Relaxed crystal structures

Ca2CuMoO6 (P21/c), relaxed in r2SCAN+U:
{"group": "P2_1/n", "cell": {"a": 5.444, "b": 5.681, "c": 7.432, "beta": 89.97}, "sites": [["Ca", "4e", 0.9899, 0.0609, 0.2488], ["Cu", "2c", 0, 0.5, 0], ["Mo", "2b", 0.5, 0, 0], ["O", "4e", 0.0911, 0.4698, 0.249], ["O", "4e", 0.6791, 0.2818, 0.0501], ["O", "4e", 0.2124, 0.1824, 0.9544]]}

Ca2CuMoO6 (P-1), relaxed in r2SCAN+U:
{"group": "P-1", "cell": {"a": 5.474, "b": 5.717, "c": 7.448, "alpha": 89.7, "beta": 89.84, "gamma": 95.73}, "sites": [["Ca", "2i", 1.0047, 0.0615, 0.2472], ["Ca", "2i", 0.5196, 0.561, 0.2504], ["Cu", "1c", 0, 0.5, 0], ["Cu", "1f", 0.5, 0, 0.5], ["Mo", "1d", 0.5, 0, 0], ["Mo", "1g", 0, 0.5, 0.5], ["O", "2i", 0.0947, 0.4678, 0.2515], ["O", "2i", 0.4112, 0.9675, 0.2496], ["O", "2i", 0.6917, 0.2967, 0.0468], ["O", "2i", 0.8415, 0.7706, 0.445], ["O", "2i", 0.2237, 0.1662, 0.9569], ["O", "2i", 0.3039, 0.692, 0.5455]]}

CaAgMo2O8 (C2), relaxed in r2SCAN+U:
{"group": "C2", "cell": {"a": 7.277, "b": 11.537, "c": 5.122, "beta": 134.02}, "sites": [["Ag", "2a", 0, 0, 0], ["Ca", "2b", 0, 0.7719, 0.5], ["Mo", "2a", 0, 0.524, 0], ["Mo", "2b", 0, 0.2762, 0.5], ["O", "4c", 0.1502, 0.6089, 0.3879], ["O", "4c", 0.1597, 0.1943, 0.8963], ["O", "4c", 0.2321, 0.3602, 0.5532], ["O", "4c", 0.2491, 0.9446, 0.9195]]}

CaAgMo2O8 (P1), no spin, relaxed in r2SCAN+U:
{"group": "P1", "cell": {"a": 7.704, "b": 11.351, "c": 5.349, "alpha": 88.12, "beta": 136.04, "gamma": 90.35}, "sites": [["Ag", "1a", 0.9525, 0.03, 0.959], ["Ag", "1a", 0.4134, 0.5165, -0.0963], ["Ca", "1a", -0.0387, 0.7633, 0.4408], ["Ca", "1a", 0.4225, 0.276, 0.4311], ["Mo", "1a", -0.0846, 0.5124, -0.0728], ["Mo", "1a", 0.5184, 0.0426, -0.002], ["Mo", "1a", -0.0813, 0.2791, 0.4408], ["Mo", "1a", 0.5178, 0.7606, 0.4304], ["O", "1a", 0.0507, 0.6036, 0.288], ["O", "1a", 0.7595, 0.6191, 0.5517], ["O", "1a", 0.5909, 0.1089, 0.3571], ["O", "1a", 0.2896, 0.103, 0.5556], ["O", "1a", 0.0899, 0.1942, 0.8416], ["O", "1a", 0.7377, 0.1834, 0.0574], ["O", "1a", 0.5452, 0.7222, 0.7757], ["O", "1a", 0.2952, 0.6847, 0.0229], ["O", "1a", 0.1381, 0.3541, 0.4771], ["O", "1a", 0.6921, 0.364, 0.3686], ["O", "1a", 0.7771, 0.8421, 0.5901], ["O", "1a", 0.3049, 0.905, 0.201], ["O", "1a", 0.2854, 0.9249, -0.0878], ["O", "1a", 0.7396, 0.9476, 0.0862], ["O", "1a", 0.6772, 0.4317, 0.8353], ["O", "1a", 0.1499, 0.4345, 0.0062]]}

CaAgMo2O8 (P21), relaxed in r2SCAN+U:
{"group": "P2_1", "cell": {"a": 5.233, "b": 11.233, "c": 5.268, "beta": 90.54}, "sites": [["Ag", "2a", 0.2304, 0, 0.2252], ["Ca", "2a", 0.2233, 0.2328, 0.7285], ["Mo", "2a", 0.2413, 0.4811, 0.2296], ["Mo", "2a", 0.2916, 0.7298, 0.7713], ["O", "2a", 0.0218, 0.5653, 0.4084], ["O", "2a", 0.0377, 0.6551, 0.9282], ["O", "2a", 0.0685, 0.4065, 0.971], ["O", "2a", 0.1394, 0.8119, 0.5315], ["O", "2a", 0.3669, 0.3791, 0.4477], ["O", "2a", 0.4433, 0.8191, 1.0066], ["O", "2a", 0.4795, 0.1325, 0.3843], ["O", "2a", 0.5015, 0.0695, 0.8871]]}

PbMo2O8 (I-4), relaxed in r2SCAN+U:
{"group": "I-4", "cell": {"a": 5.065, "c": 11.058}, "sites": [["Mo", "2a", 0, 0, 0], ["Pb", "2b", 0, 0, 0.5], ["Mo", "2c", 0, 0.5, 0.25], ["O", "8g", 0.2509, 0.1723, 0.0815], ["O", "8g", 0.7605, 0.3409, 0.1572]]}

AgMo2O7 (P-421m), relaxed in r2SCAN+U:
{"group": "P-42_1m", "cell": {"a": 9.64, "c": 4.053}, "sites": [["Ag", "2a", 0, 0, 0], ["Mo", "4e", 0.1358, 0.6358, 0.0032], ["O", "2c", 0, 0.5, 0.9128], ["O", "4e", 0.1276, 0.6276, 0.4276], ["O", "8f", 0.0979, 0.8106, 0.9182]]}

AgMo2O7 (P21), relaxed in r2SCAN+U:
{"group": "P2_1", "cell": {"a": 3.974, "b": 9.347, "c": 8.687, "beta": 95.76}, "sites": [["Ag", "2a", 0.2434, 0, 0.2541], ["Mo", "2a", 0.144, 0.3688, 0.0874], ["Mo", "2a", 0.2153, 0.6294, 0.4128], ["O", "2a", 0.1745, 0.4165, 0.891], ["O", "2a", 0.2232, 0.1178, 0.5936], ["O", "2a", 0.2253, 0.1867, 0.12], ["O", "2a", 0.2593, 0.5011, 0.2479], ["O", "2a", 0.2811, 0.8125, 0.3862], ["O", "2a", 0.2911, 0.8796, 0.9069], ["O", "2a", 0.3236, 0.5783, 0.6077]]}
